Relaxed structures: P21/m HfSe3(001) on Cmc21 Rb2S3(100)

4 cells of HfSe3(001) on 1 of Rb2S3(100), with [010] along [001]; the film is strained by +2.6% and −3.6% in the plane and −0.1% along its normal. The learned potential PET-MAD placed the film on the substrate, for up to three pairs of terminations. DFT then relaxed up to 6 Å on each side of the interface, with the rest of the substrate held and the rest of the film rigid, and the same atoms of each slab alone.

The interface (24 Hf, 20 Rb, 30 S and 72 Se atoms), relaxed in r2SCAN+rVV10:
146
Lattice="7.6384 0 0 0 10.3684 0 0 0 60.48" pbc="T T F"
S 6.469 3.045 7.62
S 2.652 7.331 7.618
Rb 1.786 4.271 8.929
Rb 5.609 6.092 8.933
S 5.302 2.86 9.312
S 1.473 7.5 9.305
Rb 0.042 0.663 9.452
Rb 3.852 9.7 9.458
S 6.441 3.512 10.944
S 2.61 6.855 10.941
S 2.586 1.789 11.272
S 6.401 8.586 11.269
Rb 5.507 1.085 12.967
S 1.402 2.134 12.967
Rb 3.799 4.443 12.967
Rb 7.618 5.926 12.967
S 5.221 8.234 12.967
Rb 1.688 9.284 12.967
S 2.567 1.681 14.637
S 6.386 8.688 14.637
S 6.386 3.503 15.029
S 2.567 6.865 15.029
Rb 7.618 0.741 16.699
S 5.221 3.05 16.699
Rb 1.688 4.1 16.699
Rb 5.507 6.269 16.699
S 1.402 7.318 16.699
Rb 3.799 9.627 16.699
S 6.386 3.503 18.369
S 2.567 6.865 18.369
S 2.567 1.681 18.761
S 6.386 8.688 18.761
Rb 3.771 4.403 20.295
Rb 7.588 5.954 20.292
S 1.355 2.106 20.408
S 5.184 8.255 20.415
Rb 5.601 1.14 20.539
Rb 1.771 9.223 20.526
S 2.558 1.768 22.094
S 6.401 8.567 22.098
S 6.413 3.833 22.343
S 2.586 6.522 22.334
S 5.17 3.074 23.808
S 1.357 7.252 23.824
Rb 4.417 10.299 24.214
Rb 0.62 0.018 24.295
Rb 1.615 4.069 24.405
Rb 5.448 6.258 24.425
S 6.341 2.406 25.362
S 2.558 7.894 25.363
Se 4.212 4.196 27.798
Se 0.402 1.3 27.931
Se 0.362 6.476 27.895
Se 4.239 9.363 27.852
Se 0.376 9.231 28.031
Se 4.179 1.376 28.082
Se 0.413 4.045 28.057
Se 4.214 6.567 28.123
Hf 2.288 0.106 29.555
Hf 6.123 0.122 29.552
Hf 2.294 5.305 29.551
Hf 6.132 5.291 29.551
Se 2.3 2.706 30.607
Se 6.114 2.706 30.601
Se 2.293 7.889 30.602
Se 6.119 7.891 30.608
Se 0.387 0.121 31.513
Se 4.207 0.104 31.507
Se 0.39 5.306 31.513
Se 4.208 5.286 31.507
Hf 0.387 2.705 32.558
Hf 4.206 2.705 32.558
Hf 0.387 7.889 32.558
Hf 4.206 7.889 32.558
Se 2.288 3.886 34.133
Se 6.107 3.886 34.133
Se 2.288 9.07 34.133
Se 6.107 9.07 34.133
Se 2.305 1.54 34.155
Se 6.125 1.54 34.155
Se 2.305 6.725 34.155
Se 6.125 6.725 34.155
Se 0.389 0.131 37.376
Se 4.208 0.131 37.376
Se 0.384 2.475 37.381
Se 4.203 2.475 37.381
Se 0.389 5.315 37.376
Se 4.208 5.315 37.376
Se 0.384 7.659 37.381
Se 4.203 7.659 37.381
Hf 2.296 1.304 38.965
Hf 6.115 1.304 38.965
Hf 2.296 6.488 38.965
Hf 6.115 6.488 38.965
Se 2.296 3.895 40.004
Se 6.115 3.895 40.004
Se 2.296 9.079 40.004
Se 6.115 9.079 40.004
Se 0.386 1.301 40.92
Se 4.205 1.301 40.92
Se 0.386 6.485 40.92
Se 4.205 6.485 40.92
Hf 0.387 3.892 41.959
Hf 4.206 3.892 41.959
Hf 0.387 9.076 41.959
Hf 4.206 9.076 41.959
Se 2.288 5.073 43.535
Se 6.107 5.073 43.535
Se 2.288 10.257 43.535
Se 6.107 10.257 43.535
Se 2.305 2.727 43.557
Se 6.125 2.727 43.557
Se 2.305 7.912 43.557
Se 6.125 7.912 43.557
Se 0.389 1.318 46.778
Se 4.208 1.318 46.778
Se 0.384 3.662 46.783
Se 4.203 3.662 46.783
Se 0.389 6.502 46.778
Se 4.208 6.502 46.778
Se 0.384 8.846 46.783
Se 4.203 8.846 46.783
Hf 2.296 2.491 48.367
Hf 6.115 2.491 48.367
Hf 2.296 7.675 48.367
Hf 6.115 7.675 48.367
Se 2.294 5.082 49.413
Se 6.113 5.082 49.413
Se 2.294 10.266 49.413
Se 6.113 10.266 49.413
Se 0.386 2.496 50.319
Se 4.205 2.496 50.319
Se 0.386 7.681 50.319
Se 4.205 7.681 50.319
Hf 0.384 5.088 51.375
Hf 4.203 5.088 51.375
Hf 0.384 10.272 51.375
Hf 4.203 10.272 51.375
Se 2.286 1.095 52.929
Se 6.105 1.095 52.929
Se 2.286 6.279 52.929
Se 6.105 6.279 52.929
Se 2.302 3.913 52.965
Se 6.122 3.913 52.965
Se 2.302 9.098 52.965
Se 6.122 9.098 52.965

The slab of Cmc21 Rb2S3(100) alone (20 Rb and 30 S atoms), relaxed in r2SCAN+rVV10:
50
Lattice="7.6384 0 0 0 10.3684 0 0 0 32" pbc="T T F"
S 6.469 3.045 6.923
S 2.652 7.331 6.921
Rb 1.786 4.271 8.232
Rb 5.609 6.092 8.236
S 5.302 2.86 8.615
S 1.473 7.5 8.608
Rb 0.042 0.663 8.755
Rb 3.852 9.7 8.761
S 6.441 3.512 10.247
S 2.61 6.855 10.244
S 2.586 1.789 10.575
S 6.401 8.586 10.573
Rb 5.507 1.085 12.27
S 1.402 2.134 12.27
Rb 3.799 4.443 12.27
Rb 7.618 5.926 12.27
S 5.221 8.234 12.27
Rb 1.688 9.284 12.27
S 2.567 1.681 13.94
S 6.386 8.688 13.94
S 6.386 3.503 14.332
S 2.567 6.865 14.332
Rb 7.618 0.741 16.002
S 5.221 3.05 16.002
Rb 1.688 4.1 16.002
Rb 5.507 6.269 16.002
S 1.402 7.318 16.002
Rb 3.799 9.627 16.002
S 6.386 3.503 17.672
S 2.567 6.865 17.672
S 2.567 1.681 18.064
S 6.386 8.688 18.064
Rb 5.518 1.083 19.722
S 1.385 2.158 19.727
Rb 3.818 4.466 19.739
Rb 0.002 5.899 19.737
S 5.204 8.208 19.726
Rb 1.697 9.283 19.72
S 2.59 1.802 21.411
S 6.409 8.56 21.412
S 6.45 3.531 21.735
S 2.63 6.836 21.736
Rb 0.04 0.664 23.222
Rb 3.855 9.693 23.224
S 5.292 2.86 23.356
S 1.47 7.498 23.359
Rb 1.777 4.274 23.765
Rb 5.601 6.085 23.77
S 6.454 3.044 25.052
S 2.631 7.309 25.054

The strained slab of P21/m HfSe3(001) alone (24 Hf and 72 Se atoms), relaxed in r2SCAN+rVV10:
96
Lattice="7.6384 0 0 0 10.3684 0 0 0 38.4" pbc="T T F"
Se 0.336 1.306 6.743
Se 4.155 1.295 6.726
Se 0.349 4.117 6.671
Se 4.168 4.106 6.689
Se 0.336 6.49 6.744
Se 4.155 6.479 6.726
Se 0.349 9.301 6.671
Se 4.168 9.29 6.689
Hf 2.252 0.097 8.299
Hf 6.071 0.097 8.299
Hf 2.252 5.281 8.299
Hf 6.071 5.281 8.3
Se 2.252 2.69 9.345
Se 6.071 2.69 9.345
Se 2.252 7.874 9.345
Se 6.071 7.874 9.345
Se 0.342 0.096 10.255
Se 4.161 0.097 10.255
Se 0.342 5.28 10.255
Se 4.161 5.281 10.255
Hf 0.342 2.69 11.301
Hf 4.161 2.69 11.301
Hf 0.342 7.874 11.301
Hf 4.161 7.874 11.301
Se 2.261 1.525 12.898
Se 6.08 1.525 12.898
Se 2.243 3.87 12.876
Se 6.062 3.87 12.876
Se 2.261 6.709 12.898
Se 6.08 6.709 12.898
Se 2.243 9.055 12.876
Se 6.062 9.055 12.876
Se 0.344 0.115 16.119
Se 4.163 0.115 16.119
Se 0.339 2.459 16.124
Se 4.159 2.459 16.124
Se 0.344 5.3 16.119
Se 4.163 5.3 16.119
Se 0.339 7.644 16.124
Se 4.159 7.644 16.124
Hf 2.252 1.289 17.709
Hf 6.071 1.289 17.709
Hf 2.252 6.473 17.709
Hf 6.071 6.473 17.709
Se 2.251 3.879 18.747
Se 6.07 3.879 18.747
Se 2.251 9.063 18.747
Se 6.07 9.063 18.747
Se 0.342 1.285 19.663
Se 4.161 1.285 19.663
Se 0.342 6.47 19.663
Se 4.161 6.47 19.663
Hf 0.342 3.877 20.702
Hf 4.161 3.877 20.702
Hf 0.342 9.061 20.702
Hf 4.161 9.061 20.702
Se 2.261 2.712 22.3
Se 6.08 2.712 22.3
Se 2.243 5.057 22.278
Se 6.062 5.057 22.278
Se 2.261 7.896 22.3
Se 6.08 7.896 22.3
Se 2.243 10.241 22.278
Se 6.062 10.241 22.278
Se 0.344 1.302 25.521
Se 4.163 1.302 25.521
Se 0.339 3.646 25.526
Se 4.159 3.646 25.526
Se 0.344 6.486 25.521
Se 4.163 6.486 25.521
Se 0.339 8.83 25.526
Se 4.159 8.83 25.526
Hf 2.252 2.476 27.11
Hf 6.071 2.476 27.11
Hf 2.252 7.66 27.11
Hf 6.071 7.66 27.11
Se 2.249 5.066 28.156
Se 6.069 5.066 28.156
Se 2.249 10.251 28.156
Se 6.069 10.251 28.156
Se 0.342 2.481 29.062
Se 4.161 2.481 29.062
Se 0.342 7.665 29.062
Se 4.161 7.665 29.062
Hf 0.34 5.072 30.118
Hf 4.159 5.072 30.118
Hf 0.34 10.257 30.118
Hf 4.159 10.257 30.118
Se 2.242 1.079 31.672
Se 6.061 1.079 31.672
Se 2.258 3.898 31.708
Se 6.077 3.898 31.708
Se 2.242 6.263 31.672
Se 6.061 6.263 31.672
Se 2.258 9.082 31.708
Se 6.077 9.082 31.708
